Relaxed structures: P42/mnm CrO2(100) on I41/amd Mo2N(001)

3 cells of CrO2(100) on 2 of Mo2N(001), with [010] along [100]; the film is strained by −2.6% and −3.4% in the plane and +3.3% along its normal. The learned potential PET-MAD placed the film on the substrate, for up to three pairs of terminations. DFT then relaxed up to 6 Å on each side of the interface, with the rest of the substrate held and the rest of the film rigid, and the same atoms of each slab alone.

The interface (18 Cr, 24 Mo, 12 N and 36 O atoms), relaxed in r2SCAN+rVV10:
90
Lattice="4.2552 0 0 0 8.5105 0 0 0 38.4" pbc="T T F"
N 4.229 2.052 6.632
N 4.229 6.308 6.632
Mo 2.103 2.256 6.927
Mo 2.103 6.511 6.927
Mo 4.241 4.224 6.974
Mo 4.241 8.479 6.974
Mo 2.103 0.007 8.684
Mo 2.103 4.263 8.684
Mo 4.226 2.08 8.801
Mo 4.226 6.335 8.801
N 2.089 2.107 8.924
N 2.089 6.362 8.924
Mo 4.222 0.022 10.728
Mo 4.222 4.277 10.728
N 2.078 0.001 10.81
N 2.078 4.256 10.81
Mo 2.145 2.131 10.994
Mo 2.145 6.386 10.994
Mo 4.252 2.123 12.638
Mo 4.239 6.376 12.648
N 4.248 4.253 12.806
N 4.249 8.499 12.807
Mo 2.124 0.011 12.89
Mo 2.124 4.232 12.888
N 0.007 2.119 14.678
Mo 2.154 2.123 14.71
Mo 2.115 6.377 14.839
N 4.252 6.374 14.781
Mo 0.029 0.022 14.934
Mo 0.037 4.211 14.928
Mo 2.034 4.303 16.624
Mo 2.039 8.445 16.627
Mo 0.087 2.106 16.823
N 2.214 2.12 16.8
Mo 0.379 6.375 16.822
N 2.522 6.372 16.877
O 0.85 4.918 18.347
O 0.835 7.788 18.355
O 0.288 2.089 18.686
Cr 1.283 0.664 19.706
Cr 1.287 3.511 19.701
Cr 1.433 6.343 19.691
O 2.291 2.086 20.304
O 2.376 4.894 20.323
O 2.375 7.791 20.324
O 0.184 6.341 20.992
O 0.146 0.67 21.064
O 0.147 3.501 21.062
Cr 3.469 2.086 21.917
Cr 3.512 4.926 21.922
Cr 3.51 7.753 21.923
O 2.561 0.658 22.71
O 2.56 3.512 22.71
O 2.568 6.338 22.693
O 0.446 2.083 23.319
O 0.454 4.926 23.322
O 0.455 7.75 23.322
Cr 1.338 0.664 24.181
Cr 1.338 3.5 24.181
Cr 1.345 6.338 24.186
O 2.209 2.082 25.058
O 2.209 4.919 25.058
O 2.209 7.755 25.058
O 0.082 0.663 25.537
O 0.082 3.5 25.537
O 0.082 6.337 25.537
Cr 3.497 2.082 26.436
Cr 3.497 4.919 26.436
Cr 3.497 7.755 26.436
O 2.657 0.663 27.335
O 2.657 3.5 27.335
O 2.657 6.337 27.335
O 0.53 2.082 27.814
O 0.53 4.919 27.814
O 0.53 7.755 27.814
Cr 1.37 0.663 28.713
Cr 1.37 3.5 28.713
Cr 1.37 6.337 28.713
O 2.209 2.082 29.612
O 2.209 4.919 29.612
O 2.209 7.755 29.612
O 0.082 0.663 30.091
O 0.082 3.5 30.091
O 0.082 6.337 30.091
Cr 3.497 2.082 30.99
Cr 3.497 4.919 30.99
Cr 3.497 7.755 30.99
O 2.657 0.663 31.889
O 2.657 3.5 31.889
O 2.657 6.337 31.889

The strained slab of P42/mnm CrO2(100) alone (18 Cr and 36 O atoms), relaxed in r2SCAN+rVV10:
54
Lattice="4.2552 0 0 0 8.5105 0 0 0 26.88" pbc="T T F"
O 0.722 1.942 6.869
O 0.722 4.779 6.869
O 0.722 7.616 6.869
Cr 1.282 0.523 7.818
Cr 1.282 3.36 7.818
Cr 1.282 6.197 7.818
O 2.408 1.942 8.487
O 2.408 4.779 8.487
O 2.408 7.615 8.487
O 0.21 0.523 9.207
O 0.21 3.36 9.207
O 0.21 6.197 9.207
Cr 3.483 1.942 10.051
Cr 3.483 4.778 10.051
Cr 3.483 7.615 10.051
O 2.566 0.523 10.847
O 2.566 3.36 10.847
O 2.566 6.197 10.847
O 0.449 1.941 11.467
O 0.449 4.778 11.467
O 0.449 7.615 11.467
Cr 1.337 0.523 12.323
Cr 1.337 3.36 12.323
Cr 1.337 6.197 12.323
O 2.209 1.942 13.2
O 2.209 4.779 13.2
O 2.209 7.615 13.2
O 0.081 0.523 13.68
O 0.081 3.36 13.68
O 0.081 6.197 13.68
Cr 3.497 1.942 14.578
Cr 3.497 4.779 14.578
Cr 3.497 7.615 14.578
O 2.657 0.523 15.477
O 2.657 3.36 15.477
O 2.657 6.197 15.477
O 0.529 1.942 15.956
O 0.529 4.779 15.956
O 0.529 7.615 15.956
Cr 1.369 0.523 16.855
Cr 1.369 3.36 16.855
Cr 1.369 6.197 16.855
O 2.209 1.942 17.754
O 2.209 4.779 17.754
O 2.209 7.615 17.754
O 0.081 0.523 18.233
O 0.081 3.36 18.233
O 0.081 6.197 18.233
Cr 3.497 1.942 19.132
Cr 3.497 4.779 19.132
Cr 3.497 7.615 19.132
O 2.657 0.523 20.031
O 2.657 3.36 20.031
O 2.657 6.197 20.031
